Relaxed point defects in HoNdTeSiO4 (Pbcm)

Each is one defect in a periodic cell, named by the atoms that it adds and removes. Nearby atoms may have rearranged, and its site needn't be the most stable one. Unless it was free, the lattice is the bulk crystal's, which may come from another functional.

Te in place of one Ho atom (Ho7Nd8O32Si8Te9, charge -4, atomic moments summing to 0.7 μB), loosely relaxed in r2SCAN:
64
Lattice="6.3526 -7.0754 0 -6.3526 -7.0754 0 0 0 -10.8131" pbc="T T T"
O -4.62 -6.475 -10.72
O -1.951 -3.062 -10.536
O -1.77 -9.95 -10.36
Nd -4 -8.772 -10.424
O 1.661 -6.512 -10.377
O -0.348 -12.002 -9.666
O 0.178 -2.286 -9.712
O 0.322 -8.716 -9.552
O -0.274 -5.1 -9.533
Te 2.486 -11.07 -8.111
Ho -0.631 -10.388 -8.11
Te 3.802 -7.57 -8.103
Te -5.284 -7.321 -8.111
Te -2.194 -7.308 -8.112
Ho 0.742 -6.803 -8.108
Te 2.659 -4.059 -8.114
Ho -0.875 -3.352 -8.112
O 0.324 -8.711 -6.673
O -0.276 -5.102 -6.687
O -0.349 -12.008 -6.554
O 0.178 -2.293 -6.507
O -1.767 -9.949 -5.868
Nd -4.001 -8.772 -5.797
O 1.66 -6.51 -5.843
O -1.952 -3.063 -5.68
O -4.616 -6.472 -5.503
Si 0.691 -12.342 -5.364
Si -0.729 -8.799 -5.401
Nd 2.425 -8.819 -5.4
Nd -2.526 -5.329 -5.352
Si 0.724 -5.253 -5.401
Nd 3.927 -5.254 -5.385
Si -0.81 -1.966 -5.282
O 4.741 -7.653 -4.972
O 1.747 -4.068 -4.957
O 1.616 -11.078 -4.895
O -1.583 -7.511 -4.937
O 0.263 -8.97 -4.088
O -0.246 -5.378 -4.075
O -0.306 -12.541 -4.047
O 0.24 -1.996 -4.012
Ho 0.674 -10.857 -2.702
Te -2.499 -10.135 -2.708
Ho 5.687 -7.361 -2.705
Ho -0.714 -7.301 -2.705
Te -3.713 -6.567 -2.709
Te 2.573 -6.615 -2.705
Ho 0.853 -3.783 -2.703
Te -2.639 -2.989 -2.7
O -0.308 -12.541 -1.359
O 0.236 -1.996 -1.395
O 0.264 -8.971 -1.323
O -0.245 -5.38 -1.332
O 1.617 -11.08 -0.515
O -1.582 -7.511 -0.474
O 1.749 -4.07 -0.451
O 4.736 -7.652 -0.431
Nd -2.526 -5.326 -0.056
Si -0.811 -1.964 -0.124
Si 0.69 -12.342 -0.043
Si -0.73 -8.802 -0.012
Nd 2.426 -8.821 -0.001
Si 0.725 -5.254 -0.005
Nd 3.927 -5.253 -0.024

Te in place of one Si atom (Ho8Nd8O32Si7Te9, charge +2), loosely relaxed in r2SCAN:
64
Lattice="6.3526 -7.0754 0 -6.3526 -7.0754 0 0 0 -10.8131" pbc="T T T"
Si -0.666 -8.856 -10.796
Si 0.733 -5.29 -10.801
Nd 2.466 -8.918 -10.749
Nd -2.371 -5.358 -10.662
Nd 3.824 -5.346 -10.732
Nd -3.817 -8.936 -10.517
O 1.65 -6.566 -10.373
O -1.624 -10.102 -10.349
O -1.665 -2.992 -10.35
O -4.299 -6.593 -9.979
O -0.326 -12.438 -9.54
O 0.349 -8.745 -9.499
O -0.247 -5.124 -9.483
O 0.278 -1.557 -9.537
Te 2.531 -11.028 -8.116
Ho -0.622 -10.369 -8.124
Te 3.798 -7.508 -8.103
Ho 0.707 -6.813 -8.092
Te 2.554 -3.955 -8.087
Ho -0.712 -3.237 -8.113
Te -2.392 -7.565 -7.998
Ho -5.606 -6.806 -8.041
O -0.272 -12.24 -6.741
O 0.307 -8.759 -6.694
O -0.262 -5.114 -6.723
O 0.269 -1.624 -6.721
O 1.642 -6.551 -5.862
O -1.674 -3.028 -5.861
O -4.678 -6.564 -5.837
O -1.66 -10.13 -5.71
Nd -3.899 -8.923 -5.567
Nd 2.453 -8.915 -5.484
Nd -2.432 -5.36 -5.521
Nd 3.884 -5.394 -5.54
Si 0.705 -12.398 -5.417
Si -0.711 -8.844 -5.395
Si 0.723 -5.28 -5.409
Si -0.728 -1.788 -5.414
O 1.65 -11.167 -4.963
O 4.628 -7.656 -4.959
O 1.72 -4.07 -4.967
O -1.63 -7.582 -4.949
O -0.31 -12.575 -4.14
O 0.304 -8.954 -4.088
O -0.282 -5.393 -4.107
O 0.251 -1.9 -4.101
Ho 0.551 -10.771 -2.766
Ho 5.509 -7.309 -2.778
Ho -0.509 -7.238 -2.701
Te -3.516 -6.532 -2.69
Te 2.623 -6.445 -2.729
Ho 0.647 -3.72 -2.695
Te -2.722 -3.194 -2.692
Te -2.908 -9.493 -2.641
O -0.791 -12.139 -1.59
O 0.225 -1.918 -1.353
O 0.32 -8.993 -1.303
O -0.258 -5.405 -1.296
O 1.62 -11.338 -0.601
O 4.63 -7.618 -0.476
O -1.597 -7.59 -0.359
O 1.709 -4.058 -0.402
Te 0.647 -12.932 -0.337
Si -0.721 -1.761 -0.027

Nd in place of one O atom (Ho8Nd9O31Si8Te8, charge +1, atomic moments summing to 1.5 μB), loosely relaxed in r2SCAN:
64
Lattice="6.3526 -7.0754 0 -6.3526 -7.0754 0 0 0 -10.8131" pbc="T T T"
Si 0.733 -12.356 -10.803
Si -0.734 -8.772 -10.751
Si -0.697 -1.791 -10.81
Si 0.625 -5.324 -10.724
O -1.667 -10.053 -10.367
O 1.705 -6.578 -10.439
O -4.537 -6.418 -10.36
O -1.575 -3.084 -10.342
O -0.26 -12.217 -9.502
O 0.291 -8.683 -9.461
O 0.318 -1.524 -9.531
Nd -1.743 -5.751 -8.901
Te 2.507 -4.238 -8.152
Ho -0.701 -10.385 -8.109
Te 3.939 -7.565 -8.101
Ho 1.028 -6.934 -8.069
Ho -5.619 -6.739 -8.074
Te 2.504 -10.92 -8.028
Ho -0.521 -3.038 -8.01
Te -2.906 -8.174 -7.944
O -0.308 -5.172 -6.804
O -0.279 -12.222 -6.684
O 0.283 -8.719 -6.712
O 0.341 -1.533 -6.617
O -1.66 -10.121 -5.779
O 1.656 -6.557 -5.839
O -4.64 -6.485 -5.841
O -1.591 -2.997 -5.846
Si 0.689 -5.296 -5.471
Si 0.711 -12.367 -5.372
Si -0.709 -8.859 -5.41
Nd 2.469 -8.838 -5.401
Nd 3.886 -5.302 -5.395
Nd -2.477 -5.263 -5.349
Si -0.688 -1.744 -5.343
Nd -3.895 -8.836 -5.196
O -1.651 -7.603 -4.973
O 1.657 -4.072 -4.998
O 1.655 -11.133 -4.882
O 4.687 -7.599 -4.932
O -0.302 -5.44 -4.161
O -0.293 -12.543 -4.076
O 0.302 -8.985 -4.104
O 0.281 -1.929 -4.033
Ho -0.597 -7.327 -2.778
Te -3.849 -6.762 -2.777
Te -2.569 -2.964 -2.801
Ho 0.614 -10.854 -2.697
Ho 5.64 -7.339 -2.669
Te 2.561 -6.617 -2.734
Ho 0.764 -3.865 -2.67
Te -2.497 -10.196 -2.648
O -0.217 -5.501 -1.425
O -0.27 -12.591 -1.281
O 0.228 -8.879 -1.275
O 0.292 -1.924 -1.306
Nd -2.536 -5.082 -0.728
O 1.592 -11.067 -0.527
O 1.647 -4.106 -0.471
O 4.65 -7.665 -0.449
O -1.719 -7.486 -0.173
Nd -3.899 -8.813 -0.039
Nd 2.446 -8.78 -0.039
Nd 3.851 -5.286 -0.043

Nd in place of one O atom (Ho8Nd9O31Si8Te8, charge +3), loosely relaxed in r2SCAN:
64
Lattice="6.3526 -7.0754 0 -6.3526 -7.0754 0 0 0 -10.8131" pbc="T T T"
O -1.732 -7.401 -10.787
Si -0.749 -8.724 -10.712
Si 0.629 -5.309 -10.719
O -1.683 -10.013 -10.372
O 1.701 -6.559 -10.442
O -4.549 -6.409 -10.382
O -1.597 -3.026 -10.412
O -0.262 -12.207 -9.511
O 0.311 -1.524 -9.549
O 0.294 -8.668 -9.432
Nd -1.7 -6.05 -8.621
Te 2.519 -4.318 -8.167
Te 2.644 -11.106 -8.125
Ho -0.704 -10.402 -8.109
Te 3.951 -7.704 -8.12
Ho 1.204 -7.031 -8.098
Ho -5.646 -6.757 -8.085
Ho -0.495 -3.063 -8.061
Te -3.024 -8.344 -7.94
O -0.343 -5.297 -6.84
O -0.26 -12.225 -6.71
O 0.311 -8.731 -6.723
O 0.322 -1.548 -6.653
O -1.654 -10.112 -5.803
O 1.678 -6.564 -5.848
O -4.629 -6.491 -5.815
O -1.582 -3.026 -5.848
Si 0.689 -5.319 -5.49
Si 0.718 -12.363 -5.389
Si -0.705 -8.851 -5.427
Nd 3.889 -5.265 -5.379
Si -0.692 -1.754 -5.365
Nd 2.473 -8.795 -5.312
Nd -2.502 -5.2 -5.202
Nd -3.913 -8.793 -5.126
O 1.63 -4.063 -5.054
O -1.65 -7.586 -5.012
O 4.68 -7.604 -4.95
O 1.662 -11.109 -4.939
O -0.295 -5.436 -4.17
O -0.28 -12.523 -4.087
O 0.291 -8.977 -4.105
O 0.278 -1.909 -4.045
Ho -0.592 -7.303 -2.808
Te -2.54 -3.017 -2.786
Ho 0.593 -10.845 -2.705
Te -2.522 -10.172 -2.664
Ho 5.649 -7.313 -2.695
Te -3.797 -6.712 -2.716
Te 2.536 -6.629 -2.747
Ho 0.722 -3.85 -2.669
O -0.274 -5.487 -1.369
O -0.267 -12.551 -1.307
O 0.175 -8.803 -1.259
O 0.297 -1.884 -1.334
Nd -2.531 -5.02 -0.557
O 1.587 -11.032 -0.52
O 4.659 -7.607 -0.477
O 1.62 -4.086 -0.474
Nd 2.439 -8.71 -0.159
Nd -3.919 -8.774 -0.09
Nd 3.862 -5.234 -0.102
Si 0.726 -12.337 -0.006
Si -0.698 -1.741 -0.032

Nd in place of one O atom (Ho8Nd9O31Si8Te8, charge +5), relaxed in r2SCAN:
64
Lattice="6.3526 -7.0754 0 -6.3526 -7.0754 0 0 0 -10.8131" pbc="T T T"
Si -0.772 -8.721 -10.655
Si 0.662 -5.225 -10.648
O -1.788 -7.422 -10.522
O -1.645 -10.058 -10.416
O -4.562 -6.456 -10.419
O 1.686 -6.5 -10.372
O -1.682 -2.956 -10.353
O 0.229 -1.51 -9.553
O -0.222 -12.25 -9.53
O 0.28 -8.651 -9.383
Ho -0.509 -10.476 -8.112
Te -3.514 -9.138 -8.118
Te 3.835 -7.732 -8.122
Ho 1.152 -6.941 -8.116
Ho -5.716 -6.809 -8.13
Nd -1.825 -6.748 -8.113
Te 3.184 -4.846 -8.128
Te -3.56 -4.296 -8.129
Ho -0.599 -3.169 -8.09
O -0.219 -5.203 -6.892
O 0.313 -8.662 -6.834
O -0.213 -12.262 -6.703
O 0.23 -1.509 -6.677
O 1.72 -6.518 -5.857
O -1.664 -2.961 -5.877
O -1.62 -10.068 -5.838
O -4.54 -6.461 -5.818
O -1.766 -7.433 -5.699
Si -0.751 -8.732 -5.573
Si 0.738 -5.271 -5.504
Si 0.769 -12.359 -5.394
Si -0.743 -1.715 -5.375
Nd 2.431 -8.693 -5.252
Nd -3.957 -8.712 -5.156
Nd 3.962 -5.169 -5.164
Nd -2.489 -5.058 -5.113
O 1.675 -4.001 -5.123
O 1.62 -11.031 -4.944
O 4.648 -7.561 -4.921
O 0.155 -8.729 -4.198
O -0.268 -5.419 -4.192
O -0.2 -12.542 -4.067
O 0.25 -1.901 -4.067
Ho 0.621 -10.841 -2.713
Te -2.49 -10.113 -2.713
Ho 5.645 -7.334 -2.706
Ho -0.518 -7.201 -2.704
Te -3.664 -6.651 -2.709
Te 2.502 -6.577 -2.719
Ho 0.685 -3.802 -2.664
Te -2.559 -3.002 -2.708
O -0.218 -12.537 -1.358
O -0.278 -5.422 -1.251
O 0.237 -1.892 -1.343
O 0.142 -8.71 -1.21
O 1.602 -11.022 -0.488
O 4.635 -7.556 -0.498
O 1.667 -4.009 -0.385
Nd -3.963 -8.707 -0.262
Nd 3.924 -5.163 -0.275
Nd -2.495 -5.05 -0.323
Nd 2.415 -8.672 -0.173
Si 0.752 -12.349 -0.031
Si -0.758 -1.711 -0.032

Nd in place of one O atom (Ho8Nd9O31Si8Te8, charge -1, atomic moments summing to 1.5 μB), loosely relaxed in r2SCAN:
64
Lattice="6.3526 -7.0754 0 -6.3526 -7.0754 0 0 0 -10.8131" pbc="T T T"
Nd 2.466 -8.888 -10.754
Si -0.694 -1.791 -10.761
Si 0.574 -5.377 -10.704
O -1.668 -10.118 -10.398
O 1.728 -6.598 -10.403
O -4.665 -6.524 -10.439
O -1.601 -3.033 -10.241
O -0.302 -12.246 -9.524
O 0.249 -8.693 -9.536
O 0.346 -1.505 -9.51
Nd -1.634 -5.235 -8.864
Ho -0.73 -10.35 -8.127
Te -2.744 -7.878 -8.065
Te 3.953 -7.509 -8.058
Ho 0.954 -6.878 -8.139
Ho -5.569 -6.676 -8.101
Te 2.534 -4.107 -8.132
Te 2.286 -10.772 -8.013
Ho -0.374 -2.948 -7.939
O -0.309 -12.221 -6.667
O 0.251 -8.624 -6.726
O -0.283 -5.221 -6.726
O 0.383 -1.444 -6.525
O -4.599 -6.417 -5.889
O -1.66 -10.078 -5.816
O 1.72 -6.547 -5.823
O -1.563 -2.969 -5.836
Si 0.717 -12.344 -5.384
Si -0.714 -8.816 -5.426
Nd 2.474 -8.824 -5.4
Si 0.719 -5.329 -5.424
Nd 3.898 -5.294 -5.376
Nd -2.443 -5.233 -5.429
Nd -3.86 -8.819 -5.3
Si -0.672 -1.729 -5.288
O -1.678 -7.585 -4.972
O 1.654 -4.068 -4.993
O 1.641 -11.103 -4.874
O 4.687 -7.605 -4.866
O -0.284 -12.551 -4.091
O 0.29 -8.97 -4.123
O -0.277 -5.477 -4.125
O 0.295 -1.946 -3.991
Te -3.893 -6.741 -2.827
Ho 0.647 -10.871 -2.703
Te -2.519 -10.242 -2.715
Ho -0.658 -7.366 -2.735
Te 2.567 -6.663 -2.719
Te -2.555 -3.079 -2.718
Ho 5.634 -7.363 -2.639
Ho 0.751 -3.905 -2.645
O -0.181 -5.586 -1.436
O -0.329 -12.577 -1.313
O 0.293 -8.99 -1.321
O 0.28 -1.968 -1.262
Nd -2.573 -5.392 -0.561
O 1.592 -11.14 -0.511
O -1.753 -7.703 -0.545
O 1.638 -4.161 -0.472
O 4.664 -7.669 -0.429
Si 0.676 -12.394 -0.021
Nd -3.903 -8.91 -0.015
Si -0.73 -8.861 -0.03
Nd 3.811 -5.342 -0.019

Nd in place of one O atom (Ho8Nd9O31Si8Te8, charge -3), loosely relaxed in r2SCAN:
64
Lattice="6.3526 -7.0754 0 -6.3526 -7.0754 0 0 0 -10.8131" pbc="T T T"
Nd -3.912 -8.957 -10.799
Nd 2.488 -8.9 -10.728
Si 0.528 -5.422 -10.662
Si -0.688 -1.732 -10.731
O -4.69 -6.54 -10.456
O -1.659 -10.164 -10.423
O 1.752 -6.624 -10.396
O -1.643 -2.888 -10.144
O 0.242 -8.736 -9.557
O -0.3 -12.259 -9.528
O 0.374 -1.461 -9.503
Nd -1.645 -5.185 -8.865
Ho 0.876 -6.893 -8.169
Te 2.518 -4.101 -8.154
Ho -0.742 -10.377 -8.138
Te -2.674 -7.878 -8.106
Ho -5.486 -6.667 -8.117
Te 2.257 -10.718 -8.023
Te 3.977 -7.442 -8.015
Ho -0.4 -2.909 -7.95
O -0.3 -12.214 -6.672
O 0.246 -8.636 -6.723
O -0.253 -5.162 -6.726
O 0.395 -1.439 -6.476
O -4.581 -6.397 -5.922
O -1.658 -10.094 -5.805
O 1.714 -6.543 -5.814
O -1.593 -2.942 -5.816
Nd -2.422 -5.228 -5.53
Si 0.73 -12.332 -5.397
Si -0.717 -8.828 -5.428
Nd 2.479 -8.81 -5.407
Si 0.731 -5.309 -5.425
Nd 3.904 -5.298 -5.379
Nd -3.859 -8.821 -5.317
Si -0.67 -1.732 -5.262
O -1.676 -7.591 -4.986
O 1.679 -4.064 -4.985
O 1.649 -11.089 -4.888
O 4.707 -7.593 -4.839
O -0.267 -12.544 -4.102
O 0.284 -8.975 -4.124
O -0.272 -5.472 -4.133
O 0.279 -1.978 -3.958
Te -3.904 -6.74 -2.868
Ho 0.68 -10.874 -2.701
Te -2.531 -10.255 -2.725
Ho -0.688 -7.37 -2.741
Te 2.566 -6.666 -2.726
Te -2.553 -3.079 -2.676
Ho 5.636 -7.367 -2.63
Ho 0.734 -3.931 -2.606
O -0.183 -5.644 -1.433
O -0.325 -12.56 -1.334
O 0.295 -9.006 -1.34
O 0.268 -1.972 -1.236
O -1.785 -7.786 -0.608
O 1.586 -11.145 -0.502
Nd -2.576 -5.473 -0.497
O 1.618 -4.2 -0.473
O 4.694 -7.608 -0.435
Si -0.733 -8.893 -0.051
Si 0.666 -12.398 -0.03
Nd 3.785 -5.351 -0.035

Nd in place of one O atom (Ho8Nd9O31Si8Te8, charge +2, atomic moments summing to 0.7 μB), loosely relaxed in r2SCAN:
64
Lattice="6.3526 -7.0754 0 -6.3526 -7.0754 0 0 0 -10.8131" pbc="T T T"
Si -0.744 -8.745 -10.725
Si 0.634 -5.32 -10.718
O 1.725 -6.57 -10.458
O -1.667 -10.037 -10.37
O -4.582 -6.427 -10.394
O -1.589 -3.032 -10.39
O -0.272 -12.214 -9.508
O 0.308 -1.526 -9.543
O 0.287 -8.655 -9.434
Nd -1.643 -6.011 -8.665
Te 2.539 -4.306 -8.166
Te 2.625 -11.104 -8.128
Ho -0.712 -10.396 -8.111
Te 3.931 -7.684 -8.114
Ho 1.181 -6.999 -8.09
Ho -5.641 -6.757 -8.095
Te -3.038 -8.312 -7.973
Ho -0.504 -3.072 -8.046
O -0.302 -5.182 -6.807
O -0.264 -12.22 -6.708
O 0.315 -8.747 -6.718
O 0.319 -1.554 -6.646
O -1.658 -10.108 -5.797
O 1.664 -6.556 -5.837
O -4.633 -6.49 -5.827
O -1.615 -3.002 -5.837
Si 0.701 -5.292 -5.471
Si 0.72 -12.36 -5.392
Si -0.702 -8.85 -5.425
Nd 3.895 -5.265 -5.372
Si -0.697 -1.749 -5.36
Nd 2.471 -8.8 -5.334
Nd -3.908 -8.801 -5.156
Nd -2.489 -5.209 -5.22
O -1.645 -7.584 -5.011
O 1.662 -4.061 -5.01
O 1.665 -11.111 -4.935
O 4.689 -7.589 -4.948
O -0.291 -5.427 -4.158
O -0.279 -12.52 -4.09
O 0.29 -8.976 -4.102
O 0.274 -1.917 -4.046
Ho -0.6 -7.303 -2.791
Te -2.556 -2.992 -2.78
Ho 0.603 -10.847 -2.706
Te -2.503 -10.184 -2.653
Ho 5.642 -7.322 -2.694
Te -3.816 -6.717 -2.739
Te 2.544 -6.632 -2.748
Ho 0.73 -3.852 -2.659
O -0.263 -5.493 -1.377
O -0.287 -12.56 -1.311
O 0.195 -8.825 -1.265
O 0.291 -1.89 -1.329
Nd -2.556 -5.058 -0.562
O 1.565 -11.046 -0.526
O 4.656 -7.616 -0.472
O 1.629 -4.087 -0.471
Nd -3.918 -8.777 -0.093
Nd 2.447 -8.743 -0.131
Nd 3.853 -5.244 -0.084
Si 0.704 -12.346 -0.01
O -1.731 -7.441 -0.042
Si -0.701 -1.75 -0.022

Nd in place of one O atom (Ho8Nd9O31Si8Te8, charge +4, atomic moments summing to 0.7 μB), loosely relaxed in r2SCAN:
64
Lattice="6.3526 -7.0754 0 -6.3526 -7.0754 0 0 0 -10.8131" pbc="T T T"
Si -0.769 -8.732 -10.674
Si 0.67 -5.201 -10.65
O -1.804 -7.448 -10.59
O -1.629 -10.072 -10.418
O -4.571 -6.46 -10.448
O 1.703 -6.479 -10.383
O -1.67 -2.963 -10.384
O 0.224 -1.493 -9.568
O -0.218 -12.25 -9.532
O 0.251 -8.617 -9.384
Ho -0.504 -10.47 -8.115
Te -3.594 -9.177 -8.116
Te 3.816 -7.859 -8.113
Nd -1.763 -6.931 -8.117
Ho -5.707 -6.799 -8.123
Ho 1.177 -6.837 -8.117
Te 3.237 -4.844 -8.125
Te -3.521 -4.384 -8.132
Ho -0.63 -3.167 -8.105
O -0.2 -5.165 -6.864
O 0.265 -8.604 -6.846
O -0.211 -12.255 -6.7
O 0.22 -1.498 -6.665
O -1.605 -10.076 -5.834
O -4.557 -6.462 -5.796
O 1.742 -6.495 -5.843
O -1.668 -2.964 -5.837
Si -0.757 -8.731 -5.557
O -1.794 -7.452 -5.64
Si 0.746 -5.256 -5.49
Si 0.765 -12.348 -5.39
Si -0.75 -1.709 -5.37
Nd 2.434 -8.694 -5.274
Nd -3.967 -8.705 -5.172
Nd 3.96 -5.17 -5.184
Nd -2.475 -5.068 -5.155
O 1.678 -3.992 -5.073
O 1.62 -11.023 -4.951
O 4.642 -7.552 -4.915
O 0.165 -8.728 -4.195
O -0.265 -5.428 -4.182
O -0.208 -12.526 -4.064
O 0.245 -1.886 -4.059
Ho 0.635 -10.829 -2.708
Te -2.485 -10.096 -2.717
Ho 5.634 -7.324 -2.708
Ho -0.525 -7.194 -2.698
Te -3.665 -6.627 -2.724
Te 2.501 -6.585 -2.721
Ho 0.681 -3.799 -2.667
Te -2.57 -2.997 -2.706
O -0.225 -12.525 -1.36
O 0.235 -1.876 -1.353
O -0.274 -5.423 -1.253
O 0.157 -8.725 -1.221
O 1.601 -11.018 -0.482
O 4.628 -7.551 -0.501
O 1.677 -3.997 -0.422
Nd -3.969 -8.702 -0.252
Nd 3.919 -5.166 -0.257
Nd -2.488 -5.06 -0.292
Nd 2.418 -8.676 -0.149
Si 0.749 -12.345 -0.034
Si -0.759 -1.703 -0.039

Nd in place of one O atom (Ho8Nd9O31Si8Te8, charge -2, atomic moments summing to 0.7 μB), loosely relaxed in r2SCAN:
64
Lattice="6.3526 -7.0754 0 -6.3526 -7.0754 0 0 0 -10.8131" pbc="T T T"
Nd 2.482 -8.904 -10.737
Si 0.551 -5.398 -10.694
Si -0.686 -1.75 -10.732
O -1.658 -10.149 -10.408
O 1.734 -6.609 -10.399
O -4.69 -6.543 -10.448
O -1.608 -2.942 -10.154
O 0.238 -8.703 -9.553
O -0.308 -12.256 -9.527
O 0.373 -1.476 -9.498
Nd -1.648 -5.216 -8.859
Ho 0.914 -6.865 -8.153
Ho -0.738 -10.353 -8.138
Te -2.746 -7.865 -8.096
Ho -5.559 -6.68 -8.107
Te 2.526 -4.101 -8.141
Te 2.268 -10.758 -8.018
Te 3.956 -7.481 -8.033
Ho -0.374 -2.945 -7.949
O -0.305 -12.213 -6.671
O 0.247 -8.622 -6.737
O -0.255 -5.163 -6.722
O 0.383 -1.443 -6.501
O -4.593 -6.408 -5.914
O -1.659 -10.08 -5.822
O 1.713 -6.542 -5.819
O -1.59 -2.951 -5.819
Nd -2.426 -5.23 -5.499
Si 0.726 -12.337 -5.393
Si -0.714 -8.817 -5.437
Nd 2.48 -8.819 -5.386
Si 0.729 -5.312 -5.419
Nd 3.903 -5.291 -5.374
Nd -3.858 -8.814 -5.293
Si -0.675 -1.73 -5.274
O -1.674 -7.584 -4.988
O 1.672 -4.062 -4.979
O 1.649 -11.097 -4.885
O 4.698 -7.593 -4.854
O -0.271 -12.547 -4.097
O 0.288 -8.972 -4.133
O -0.276 -5.471 -4.128
O 0.283 -1.962 -3.973
Te -3.889 -6.734 -2.857
Ho 0.677 -10.879 -2.702
Te -2.523 -10.248 -2.728
Ho -0.673 -7.374 -2.747
Te 2.568 -6.662 -2.72
Te -2.547 -3.08 -2.677
Ho 5.634 -7.366 -2.633
Ho 0.734 -3.915 -2.627
O -0.183 -5.626 -1.436
O -0.326 -12.564 -1.326
O 0.306 -9.012 -1.335
O 0.272 -1.963 -1.243
O -1.767 -7.772 -0.609
O 1.598 -11.152 -0.5
Nd -2.569 -5.479 -0.493
O 1.621 -4.177 -0.476
O 4.682 -7.63 -0.421
Si -0.727 -8.89 -0.053
Si 0.67 -12.399 -0.025
Nd -3.908 -8.939 -0.013
Nd 3.799 -5.351 -0.033

Nd in place of one O atom (Ho8Nd9O31Si8Te8, charge -4, atomic moments summing to 0.7 μB), loosely relaxed in r2SCAN:
64
Lattice="6.3526 -7.0754 0 -6.3526 -7.0754 0 0 0 -10.8131" pbc="T T T"
Nd 2.475 -8.886 -10.731
Si -0.712 -1.765 -10.737
Si 0.536 -5.39 -10.628
O -1.671 -10.14 -10.43
O 1.756 -6.604 -10.365
O -4.701 -6.529 -10.42
O -1.687 -2.919 -10.178
O 0.227 -8.714 -9.563
O -0.304 -12.23 -9.529
O 0.358 -1.506 -9.517
Nd -1.725 -5.195 -8.873
Ho 0.867 -6.889 -8.164
Ho -0.751 -10.359 -8.138
Te -2.696 -7.899 -8.104
Ho -5.519 -6.681 -8.125
Te 2.522 -4.111 -8.14
Te 2.237 -10.691 -8.038
Te 4.003 -7.449 -8.016
Ho -0.401 -2.961 -7.939
O -0.295 -12.2 -6.675
O 0.227 -8.61 -6.717
O -0.181 -5.141 -6.725
O 0.399 -1.475 -6.464
O -4.592 -6.404 -5.932
O -1.659 -10.082 -5.802
O 1.745 -6.553 -5.795
O -1.612 -2.946 -5.821
Nd -2.392 -5.24 -5.586
Si 0.735 -12.332 -5.4
Si -0.721 -8.816 -5.415
Nd 2.477 -8.823 -5.423
Si 0.773 -5.308 -5.414
Nd 3.925 -5.299 -5.376
Nd -3.863 -8.814 -5.288
Si -0.674 -1.757 -5.256
O -1.683 -7.584 -4.968
O 1.73 -4.072 -4.969
O 1.655 -11.095 -4.891
O 4.722 -7.603 -4.83
O -0.277 -12.527 -4.112
O 0.286 -8.973 -4.123
O -0.235 -5.463 -4.131
O 0.254 -2.044 -3.952
Te -4.034 -6.818 -2.831
Ho 0.678 -10.877 -2.7
Te -2.513 -10.266 -2.719
Ho -0.699 -7.321 -2.73
Te 2.574 -6.673 -2.716
Te -2.589 -3.062 -2.696
Ho 5.648 -7.379 -2.621
Ho 0.774 -3.935 -2.596
O -0.117 -5.626 -1.411
O -0.335 -12.552 -1.32
O 0.302 -9.006 -1.34
O 0.234 -2.015 -1.242
O -1.765 -7.766 -0.633
Nd -2.503 -5.447 -0.63
O 1.592 -11.143 -0.515
O 4.692 -7.619 -0.433
O 1.641 -4.174 -0.437
Si -0.735 -8.881 -0.063
Si 0.674 -12.388 -0.025
Nd -3.922 -8.902 -0.035
Nd 3.793 -5.336 -0.023

Nd in place of one Te atom (Ho8Nd9O32Si8Te7, charge +1, atomic moments summing to 1.2 μB), relaxed in r2SCAN:
64
Lattice="6.3526 -7.0754 0 -6.3526 -7.0754 0 0 0 -10.8131" pbc="T T T"
Nd -3.91 -8.817 -10.798
Si -0.698 -8.835 -10.799
Si 0.716 -12.352 -10.661
O 1.792 -11.111 -10.606
O -4.775 -6.611 -10.385
O 1.739 -6.525 -10.409
O -1.778 -2.995 -10.401
O -1.69 -10.031 -10.325
O -0.233 -5.171 -9.558
O -0.435 -12.319 -9.485
O 0.284 -8.648 -9.499
O 0.272 -1.71 -9.54
Nd 2.541 -10.892 -8.117
Ho -0.785 -10.328 -8.117
Te 3.653 -7.833 -8.118
Te -2.688 -7.156 -8.12
Ho -5.841 -6.908 -8.117
Ho 0.722 -6.814 -8.118
Te 2.61 -4.122 -8.117
Ho -0.57 -3.386 -8.114
O -0.425 -12.319 -6.75
O 0.284 -8.645 -6.737
O -0.228 -5.171 -6.678
O 0.278 -1.711 -6.693
O -1.69 -10.031 -5.912
O -4.773 -6.614 -5.844
O 1.74 -6.527 -5.823
O -1.77 -2.995 -5.828
Si 0.721 -12.354 -5.569
O 1.796 -11.114 -5.627
Nd -3.906 -8.82 -5.428
Si -0.696 -8.836 -5.436
Nd -2.392 -5.326 -5.374
Si 0.765 -5.308 -5.386
Nd 3.924 -5.243 -5.373
Si -0.732 -1.809 -5.402
Nd 2.483 -8.724 -5.234
O -1.639 -7.618 -4.923
O 4.757 -7.576 -4.935
O 1.706 -4.056 -4.949
O -0.176 -12.339 -4.181
O 0.3 -9.065 -4.135
O -0.233 -5.471 -4.084
O 0.246 -1.992 -4.083
Ho 0.589 -10.854 -2.711
Te -2.534 -10.154 -2.711
Ho 5.744 -7.371 -2.71
Ho -0.719 -7.348 -2.711
Te -3.872 -6.64 -2.706
Te 2.59 -6.629 -2.711
Ho 0.743 -3.82 -2.711
Te -2.674 -3.184 -2.715
O 0.3 -9.063 -1.287
O -0.233 -5.474 -1.34
O 0.241 -1.995 -1.335
O -0.176 -12.338 -1.239
O -1.64 -7.615 -0.497
O 4.753 -7.576 -0.485
O 1.702 -4.054 -0.472
Nd 2.479 -8.717 -0.181
Nd -2.393 -5.326 -0.051
Nd 3.921 -5.246 -0.066
Si 0.763 -5.307 -0.036
Si -0.738 -1.81 -0.018
